Relaxed structures: Co(0001) on Y2SiO5(001) (X2 oxyorthosilicate structure)

The metal film is strained to fit the substrate, and the learned potential PET-MAD placed it. DFT then relaxed the substrate's upper half and the film's two nearest planes, with the rest of the film rigid.

The substrate's slab alone (40 O, 8 Si and 16 Y atoms), relaxed in r2SCAN+rVV10:
64
Lattice="-2.8204 6.0694 0 -13.0612 -6.0694 0 0 0 26.4704" pbc="T T F"
O -8.947 -0.247 5.5
O -1.006 -0.247 5.5
Y -14.642 -1.059 5.669
Y -6.701 -1.059 5.669
O -13.717 -2.97 5.752
O -8.597 3.099 5.752
O -11.09 -5.138 6.25
O -5.97 0.931 6.25
O -10.925 -1.92 6.462
Y -9.966 1.644 6.514
Y -2.025 1.644 6.514
O -5.805 4.149 6.462
Si -9.483 -1.318 6.63
Si -4.363 4.751 6.63
O -8.233 -2.395 6.711
O -3.113 3.675 6.711
Y -12.323 -3.008 7.683
Si -13.267 0.547 7.696
Si -5.326 0.547 7.696
Y -7.203 3.062 7.683
O -13.658 -1.07 7.769
O -5.717 -1.07 7.769
O -11.691 0.838 7.824
O -3.75 0.838 7.824
O -9.261 -0.473 8.027
O -1.32 -0.473 8.027
O -9.256 2.332 8.432
O -1.315 2.332 8.432
O -11.341 -4.798 8.832
O -6.22 1.272 8.832
Y -7.558 -1.705 9.018
Y -2.437 4.365 9.018
Y -10.282 0.82 9.632
Y -2.341 0.82 9.632
O -11.735 -2.318 9.757
O -6.615 3.751 9.757
O -8.624 -3.265 10.244
O -3.503 2.805 10.244
O -8.608 -0.451 10.628
O -3.487 5.618 10.628
O -14.128 -1.785 10.864
O -6.187 -1.785 10.864
Si -12.539 -1.532 10.92
Si -4.598 -1.532 10.92
O -12.133 0.084 10.855
O -4.192 0.084 10.855
Y -10.678 -4.023 10.982
Y -5.558 2.046 10.982
Si -8.376 0.364 12.038
Si -0.435 0.364 12.038
O -9.621 1.449 11.966
O -1.68 1.449 11.966
O -12.049 -5.124 12.223
Y -7.911 -2.611 12.167
O -6.929 0.946 12.223
Y -2.791 3.458 12.167
O -11.82 -1.95 12.324
O -6.7 4.119 12.324
O -9.266 -4.092 12.905
O -4.146 1.977 12.905
Y -11.157 0.069 12.951
Y -3.217 0.069 12.951
O -8.923 -0.717 13.157
O -3.802 5.353 13.157

The strained film alone (68 Co atoms), relaxed in r2SCAN+rVV10:
68
Lattice="-2.8204 6.0694 0 -13.0612 -6.0694 0 0 0 26.4704" pbc="T T F"
Co -13.009 -6.032 15.587
Co -12.302 -3.533 15.587
Co -9.831 -2.819 15.587
Co -7.36 -2.104 15.587
Co -14.066 -1.747 15.587
Co -4.889 -1.39 15.587
Co -11.595 -1.033 15.587
Co -2.419 -0.676 15.587
Co -9.124 -0.319 15.587
Co -6.653 0.395 15.587
Co -13.359 0.752 15.587
Co -4.182 1.109 15.587
Co -10.888 1.466 15.587
Co -1.712 1.823 15.587
Co -8.417 2.18 15.587
Co -5.946 2.894 15.587
Co -3.475 3.608 15.587
Co -11.998 -4.979 17.465
Co -9.528 -4.265 17.465
Co -13.762 -3.194 17.465
Co -11.291 -2.48 17.465
Co -8.821 -1.766 17.465
Co -6.35 -1.052 17.465
Co -13.055 -0.695 17.465
Co -3.879 -0.338 17.465
Co -10.584 0.019 17.465
Co -1.408 0.376 17.465
Co -8.113 0.733 17.465
Co -5.643 1.447 17.465
Co -3.172 2.161 17.465
Co -9.877 2.518 17.465
Co -7.406 3.232 17.465
Co -4.935 3.946 17.465
Co -2.465 4.66 17.465
Co -13.025 -6.037 19.449
Co -12.318 -3.537 19.449
Co -9.847 -2.823 19.449
Co -7.376 -2.109 19.449
Co -14.082 -1.752 19.449
Co -4.905 -1.395 19.449
Co -11.611 -1.038 19.449
Co -2.435 -0.681 19.449
Co -9.14 -0.324 19.449
Co -6.669 0.39 19.449
Co -13.375 0.747 19.449
Co -4.198 1.104 19.449
Co -10.904 1.461 19.449
Co -1.728 1.818 19.449
Co -8.433 2.175 19.449
Co -5.962 2.889 19.449
Co -3.491 3.603 19.449
Co -11.966 -4.966 21.452
Co -9.495 -4.251 21.452
Co -13.73 -3.18 21.452
Co -11.259 -2.466 21.452
Co -8.788 -1.752 21.452
Co -6.317 -1.038 21.452
Co -13.022 -0.681 21.452
Co -3.846 -0.324 21.452
Co -10.552 0.033 21.452
Co -1.375 0.39 21.452
Co -8.081 0.747 21.452
Co -5.61 1.461 21.452
Co -3.139 2.175 21.452
Co -9.845 2.532 21.452
Co -7.374 3.246 21.452
Co -4.903 3.96 21.452
Co -2.432 4.674 21.452
